Relaxed structures from a DFT study of Si2 adsorbed on Al/Rh-terminated RhAl(110)

They can include metastable forms and reference structures, such as a clean host or a free molecule. Learned potentials proposed many of the starting structures, and made any amorphous part.

A slab (Al32Rh32Si2), relaxed in rev-vdW-DF2 with the first 32 atoms held:
66
Lattice="10.3569 0 0 -3.4523 9.7646 0 0 0 22.5" pbc="T T F"
Rh 0.863 1.221 6
Al 3.452 1.221 6
Rh 6.042 1.221 6
Al 8.631 1.221 6
Al 0 3.662 6
Rh 2.589 3.662 6
Al 5.178 3.662 6
Rh 7.768 3.662 6
Rh -0.863 6.103 6
Al 1.726 6.103 6
Rh 4.315 6.103 6
Al 6.905 6.103 6
Al -1.726 8.544 6
Rh 0.863 8.544 6
Al 3.452 8.544 6
Rh 6.042 8.544 6
Al 0 0 8.114
Rh 2.589 0 8.114
Al 5.178 0 8.114
Rh 7.768 0 8.114
Rh -0.863 2.441 8.114
Al 1.726 2.441 8.114
Rh 4.315 2.441 8.114
Al 6.905 2.441 8.114
Al -1.726 4.882 8.114
Rh 0.863 4.882 8.114
Al 3.452 4.882 8.114
Rh 6.042 4.882 8.114
Rh -2.589 7.324 8.114
Al 0 7.324 8.114
Rh 2.589 7.324 8.114
Al 5.179 7.324 8.114
Rh 0.872 1.21 10.204
Rh 6.03 1.236 10.204
Rh 7.794 3.638 10.209
Rh 2.622 3.668 10.177
Al 5.198 3.67 10.242
Rh -0.868 6.1 10.181
Al 1.726 6.119 10.236
Rh 4.322 6.1 10.185
Al 6.902 6.086 10.249
Al -1.739 8.522 10.235
Al 3.443 8.539 10.24
Rh 6.038 8.535 10.185
Rh 0.829 8.566 10.21
Al 3.46 1.222 10.267
Al 8.638 1.215 10.265
Al -0.005 3.667 10.258
Al 1.749 2.621 12.237
Rh 0.855 4.957 12.243
Rh -2.575 7.285 12.246
Rh 2.584 7.319 12.246
Rh 4.293 9.746 12.243
Rh 6.047 4.845 12.258
Rh 2.55 0.027 12.355
Rh -0.808 2.406 12.359
Rh 4.331 2.411 12.358
Al 6.935 2.43 12.448
Al -1.717 4.862 12.438
Al 5.161 7.279 12.448
Al 6.84 9.622 12.397
Al 1.743 9.715 12.438
Al 3.471 4.912 12.475
Al 0.002 7.358 12.47
Si 0.682 1.467 14.186
Si 3.099 1.52 14.191

A slab (Al32Rh32Si2), relaxed in rev-vdW-DF2 with the first 32 atoms held:
66
Lattice="10.3569 0 0 -3.4523 9.7646 0 0 0 22.5" pbc="T T F"
Rh 0.863 1.221 6
Al 3.452 1.221 6
Rh 6.042 1.221 6
Al 8.631 1.221 6
Al 0 3.662 6
Rh 2.589 3.662 6
Al 5.178 3.662 6
Rh 7.768 3.662 6
Rh -0.863 6.103 6
Al 1.726 6.103 6
Rh 4.315 6.103 6
Al 6.905 6.103 6
Al -1.726 8.544 6
Rh 0.863 8.544 6
Al 3.452 8.544 6
Rh 6.042 8.544 6
Al 0 0 8.114
Rh 2.589 0 8.114
Al 5.178 0 8.114
Rh 7.768 0 8.114
Rh -0.863 2.441 8.114
Al 1.726 2.441 8.114
Rh 4.315 2.441 8.114
Al 6.905 2.441 8.114
Al -1.726 4.882 8.114
Rh 0.863 4.882 8.114
Al 3.452 4.882 8.114
Rh 6.042 4.882 8.114
Rh -2.589 7.324 8.114
Al 0 7.324 8.114
Rh 2.589 7.324 8.114
Al 5.179 7.324 8.114
Rh 0.845 1.195 10.166
Rh 6.03 1.236 10.204
Rh 7.779 3.646 10.204
Rh 2.607 3.688 10.166
Rh -0.844 6.097 10.204
Rh 4.315 6.102 10.192
Rh 0.845 8.55 10.204
Rh 6.043 8.545 10.192
Al 3.478 1.203 10.254
Al 8.617 1.212 10.254
Al -0.027 3.68 10.254
Al 5.191 3.67 10.255
Al 1.73 6.119 10.253
Al 6.902 6.105 10.262
Al -1.73 8.529 10.254
Al 3.456 8.542 10.263
Al 1.725 2.442 12.039
Rh 7.788 0.016 12.266
Rh 6.021 4.867 12.266
Rh -2.581 7.348 12.266
Rh 2.581 7.298 12.266
Rh 2.618 0.007 12.369
Rh 4.319 2.411 12.371
Rh -0.867 2.471 12.371
Rh 0.835 4.876 12.37
Al 8.578 4.919 12.431
Al 5.179 7.324 12.438
Al 1.779 9.727 12.429
Al 0.007 0.011 12.514
Al 6.903 2.441 12.498
Al 3.445 4.872 12.514
Al 0 7.325 12.496
Si 2.784 1.694 14.107
Si 0.667 3.189 14.108
